Relaxed crystal structures

Cs3SiSe3 (C2/m), relaxed in r2SCAN:
{"group": "C2/m", "cell": {"a": 9.69, "b": 13.97, "c": 8.906, "beta": 115.97}, "sites": [["Cs", "4e", 0.25, 0.25, 0], ["Cs", "4h", 0, 0.3283, 0.5], ["Cs", "4i", 0.7732, 0, 0.3159], ["Si", "4i", 0.1052, 0, 0.1408], ["Se", "4i", 0.3402, 0, 0.1344], ["Se", "8j", 0.0892, 0.134, 0.2825]]}

Cs4SiTe4 (P-43n), relaxed in SCAN:
{"group": "P-43n", "cell": {"a": 15.209}, "sites": [["Cs", "8e", 0.3497, 0.3497, 0.3497], ["Cs", "24i", 0.35, 0.1336, 0.0872], ["Si", "2a", 0, 0, 0], ["Si", "6c", 0.25, 0.5, 0], ["Te", "8e", 0.0959, 0.0959, 0.0959], ["Te", "24i", 0.0925, 0.3408, 0.3953]]}

Cs4SiTe4 (P-43n), relaxed in r2SCAN:
{"group": "P-43n", "cell": {"a": 15.257}, "sites": [["Cs", "8e", 0.35, 0.35, 0.35], ["Cs", "24i", 0.3501, 0.1335, 0.0876], ["Si", "2a", 0, 0, 0], ["Si", "6c", 0.25, 0.5, 0], ["Te", "8e", 0.0957, 0.0957, 0.0957], ["Te", "24i", 0.0923, 0.3409, 0.3956]]}
